Relaxed surfaces of TiZrN2 (R-3m)

Miller indices refer to the conventional cell with roughly a = 3.1 Å, c = 15.3 Å. A slab's termination, or an adsorbate's site, needn't be the most stable one. Unless it was free, the lattice is the bulk crystal's, which may come from another functional.

A (10-14) slab (8 N, 4 Ti and 4 Zr atoms), relaxed in RPBE:
16
Lattice="3.1571 0 0 0 6.2909 0 0 0 21.7772" pbc="T T F"
N 0 3.191 7.486
N 0 6.217 7.525
Zr 1.579 1.543 7.617
Ti 1.579 4.728 7.722
N 1.579 4.786 9.711
Ti 0 0.001 9.805
N 1.579 1.496 9.768
Zr 0 3.136 9.812
N 0 0.089 12.009
Ti 1.579 1.584 11.972
Zr 1.579 4.739 11.965
N 0 3.089 12.066
Ti 0 3.147 14.055
Zr 0 0.042 14.161
N 1.579 1.659 14.252
N 1.579 4.684 14.291

A (10-14) slab with CO added as an adsorbate (1 C, 16 N, 1 O, 8 Ti and 8 Zr atoms), relaxed in RPBE with the first 16 atoms held:
34
Lattice="-6.3142 0 0 -3.1571 -6.2909 0 0 0 21.7772" pbc="T T F"
N -6.314 -3.099 6.236
N -3.157 -3.099 6.236
N -6.314 -0.074 6.275
N -3.157 -0.074 6.275
Zr -7.893 -4.748 6.367
Zr -4.736 -4.748 6.367
Ti -4.736 -1.563 6.472
Ti -1.579 -1.563 6.472
N -7.893 -4.795 8.518
N -4.736 -4.795 8.518
N -4.736 -1.504 8.461
N -1.579 -1.504 8.461
Ti -6.314 -6.29 8.555
Ti -3.157 -6.29 8.555
Zr -6.314 -3.155 8.562
Zr -3.157 -3.155 8.562
N -6.314 -6.2 10.726
Zr -4.72 -1.529 10.732
Zr -1.594 -1.529 10.731
N -3.157 -6.201 10.78
Ti -7.862 -4.733 10.766
Ti -4.767 -4.733 10.765
N -6.314 -3.191 10.824
N -3.157 -3.209 10.819
Ti -3.157 -3.17 12.802
Ti -6.314 -3.133 12.812
Zr -3.157 -6.254 12.942
N -7.914 -4.618 12.97
N -4.715 -4.618 12.97
N -4.76 -1.641 13.014
N -1.554 -1.641 13.013
Zr -6.314 -6.259 13.052
C -6.331 -6.239 15.393
O -6.348 -6.217 16.552

A (10-14) slab with CO added as an adsorbate (1 C, 16 N, 1 O, 8 Ti and 8 Zr atoms), relaxed in RPBE with the first 16 atoms held:
34
Lattice="-6.3142 0 0 -3.1571 -6.2909 0 0 0 21.7772" pbc="T T F"
N -6.314 -3.099 6.236
N -3.157 -3.099 6.236
N -6.314 -0.074 6.275
N -3.157 -0.074 6.275
Zr -7.893 -4.748 6.367
Zr -4.736 -4.748 6.367
Ti -4.736 -1.563 6.472
Ti -1.579 -1.563 6.472
N -7.893 -4.795 8.518
N -4.736 -4.795 8.518
N -4.736 -1.504 8.461
N -1.579 -1.504 8.461
Ti -6.314 -6.29 8.555
Ti -3.157 -6.29 8.555
Zr -6.314 -3.155 8.562
Zr -3.157 -3.155 8.562
Zr -4.722 -1.566 10.731
Zr -1.593 -1.566 10.731
N -6.314 -6.193 10.768
N -3.157 -6.207 10.778
Ti -7.921 -4.676 10.769
Ti -4.708 -4.676 10.769
N -6.314 -3.199 10.828
N -3.157 -3.199 10.791
Ti -6.316 -3.143 12.816
Zr -6.315 -6.239 12.917
Zr -3.157 -6.249 12.932
Ti -3.155 -3.139 12.942
N -7.862 -4.645 12.973
N -4.767 -4.645 12.974
N -4.767 -1.574 13.018
N -1.548 -1.573 13.017
C -3.155 -3.176 15.095
O -3.152 -3.22 16.256

A (10-14) slab with CO added as an adsorbate (1 C, 16 N, 1 O, 8 Ti and 8 Zr atoms), relaxed in RPBE with the first 16 atoms held:
34
Lattice="-6.3142 0 0 -3.1571 -6.2909 0 0 0 21.7772" pbc="T T F"
N -6.314 -3.099 6.236
N -3.157 -3.099 6.236
N -6.314 -0.074 6.275
N -3.157 -0.074 6.275
Zr -7.893 -4.748 6.367
Zr -4.736 -4.748 6.367
Ti -4.736 -1.563 6.472
Ti -1.579 -1.563 6.472
N -7.893 -4.795 8.518
N -4.736 -4.795 8.518
N -4.736 -1.504 8.461
N -1.579 -1.504 8.461
Ti -6.314 -6.29 8.555
Ti -3.157 -6.29 8.555
Zr -6.314 -3.155 8.562
Zr -3.157 -3.155 8.562
Zr -4.736 -1.523 10.741
Zr -1.583 -1.519 10.73
N -6.331 -6.204 10.764
N -3.143 -6.206 10.789
Ti -7.891 -4.742 10.753
Ti -4.741 -4.745 10.767
N -6.317 -3.2 10.819
N -3.158 -3.201 10.817
Ti -6.329 -3.155 12.8
Ti -3.157 -3.169 12.796
N -4.727 -4.565 12.897
N -7.902 -4.651 12.972
N -1.569 -1.717 12.956
N -4.746 -1.623 13.018
Zr -6.26 -6.264 13.078
Zr -3.204 -6.267 13.064
C -4.939 -6.232 14.949
O -3.872 -6.202 15.503
